Relaxed crystal structures

Ga5O7(OH) (P63mc), relaxed in r2SCAN:
{"group": "P6_3mc", "cell": {"a": 5.824, "c": 9.063}, "sites": [["Ga", "2b", "1/3", "2/3", 0], ["Ga", "2b", "1/3", "2/3", 0.3828], ["Ga", "6c", 0.1661, 0.8339, 0.6795], ["O", "2a", 0, 0, 0.0579], ["O", "2b", "1/3", "2/3", 0.7912], ["O", "6c", 0.165, 0.835, 0.2826], ["O", "6c", 0.4849, 0.5151, 0.5434], ["H", "2a", 0, 0, 0.4502]]}

AgGaO2 (R-3m), relaxed in r2SCAN:
{"group": "R-3m", "cell": {"a": 2.984, "c": 18.626}, "sites": [["Ag", "3a", 0, 0, 0], ["Ga", "3b", 0, 0, 0.5], ["O", "6c", 0, 0, 0.1128]]}

LiAgGa2O4 (P-3m1), relaxed in r2SCAN:
{"group": "P-3m1", "cell": {"a": 2.946, "c": 11.016}, "sites": [["Ag", "1a", 0, 0, 0], ["Li", "1b", 0, 0, 0.5], ["Ga", "2d", "1/3", "2/3", 0.2827], ["O", "2c", 0, 0, 0.1911], ["O", "2d", "2/3", "1/3", 0.3801]]}

AgGa2O3(OH) (Pmn21), relaxed in r2SCAN:
{"group": "Pmn2_1", "cell": {"a": 2.985, "b": 10.726, "c": 5.169}, "sites": [["Ag", "2a", 0, -0.003, 0], ["O", "2a", 0, 0.193, -0.0033], ["O", "2a", 0, 0.801, 0.0032], ["Ga", "2a", 0, 0.2915, 0.3273], ["Ga", "2a", 0, 0.7133, 0.3389], ["O", "2a", 0, 0.384, 0.6682], ["O", "2a", 0, 0.6193, 0.6638], ["H", "2a", 0, 0.4805, 0.6681]]}

Ag2Ga3AlO6(OH)2 (Pm), relaxed in r2SCAN:
{"group": "Pm", "cell": {"a": 5.13, "b": 2.954, "c": 10.835, "beta": 99.31}, "sites": [["Ag", "1a", 0.25, 0, 0.997], ["O", "1a", 0.3169, 0, 0.1934], ["Ga", "1a", 0.0217, 0, 0.2939], ["O", "1a", 0.7116, 0, 0.3868], ["H", "1a", 0.7364, 0, 0.4834], ["O", "1a", 0.7773, 0, 0.6233], ["Al", "1a", 0.4938, 0, 0.7157], ["O", "1a", 0.1945, 0, 0.8001], ["Ag", "1b", 0.7489, 0.5, 0.003], ["O", "1b", 0.672, 0.5, 0.8061], ["Ga", "1b", 0.9792, 0.5, 0.71], ["O", "1b", 0.303, 0.5, 0.6208], ["H", "1b", 0.2713, 0.5, 0.5247], ["O", "1b", 0.2168, 0.5, 0.3838], ["Ga", "1b", 0.5079, 0.5, 0.288], ["O", "1b", 0.8141, 0.5, 0.1999]]}

Ag2Ga2AlO5(OH) (P21/m), relaxed in r2SCAN:
{"group": "P2_1/m", "cell": {"a": 5.105, "b": 2.948, "c": 16.857, "beta": 90.05}, "sites": [["Al", "2e", 0.2505, 0.25, 0.0002], ["O", "2e", 0.9164, 0.25, 0.0553], ["Ag", "2e", 0.9176, 0.25, 0.1797], ["O", "2e", 0.9204, 0.25, 0.3039], ["Ga", "2e", 0.5901, 0.25, 0.367], ["O", "2e", 0.2497, 0.25, 0.4264], ["H", "2e", 0.2456, 0.25, 0.4881], ["O", "2e", 0.2457, 0.25, 0.5754], ["Ga", "2e", 0.9203, 0.25, 0.636], ["O", "2e", 0.5849, 0.25, 0.693], ["Ag", "2e", 0.583, 0.25, 0.8183], ["O", "2e", 0.5827, 0.25, 0.944]]}

LiCuGa2O4 (P-3m1), relaxed in r2SCAN:
{"group": "P-3m1", "cell": {"a": 2.935, "c": 10.527}, "sites": [["Cu", "1a", 0, 0, 0], ["Li", "1b", 0, 0, 0.5], ["Ga", "2d", "1/3", "2/3", 0.2724], ["O", "2c", 0, 0, 0.176], ["O", "2d", "2/3", "1/3", 0.3744]]}

LiAgGa2O4 (Pc), relaxed in r2SCAN:
{"group": "Pn", "cell": {"a": 6.755, "b": 5.494, "c": 5.286, "beta": 90.25}, "sites": [["Ga", "2a", 0.126, 0.8273, 0], ["Ga", "2a", 0.3764, 0.3126, 0.0002], ["Li", "2a", 0.1304, 0.1619, 0.4991], ["Ag", "2a", 0.3824, 0.677, 0.5071], ["O", "2a", 0.168, 0.1355, 0.869], ["O", "2a", 0.0895, 0.8353, 0.3464], ["O", "2a", 0.3554, 0.6444, 0.9442], ["O", "2a", 0.3919, 0.2697, 0.3469]]}

LiAgGa2O4 (P63/mmc), relaxed in r2SCAN:
{"group": "P6_3/mmc", "cell": {"a": 2.946, "c": 22.034}, "sites": [["Li", "2a", 0, 0, 0], ["Ag", "2b", 0, 0, 0.25], ["O", "4f", "1/3", "2/3", 0.0599], ["Ga", "4f", "2/3", "1/3", 0.1087], ["O", "4e", 0, 0, 0.1545]]}
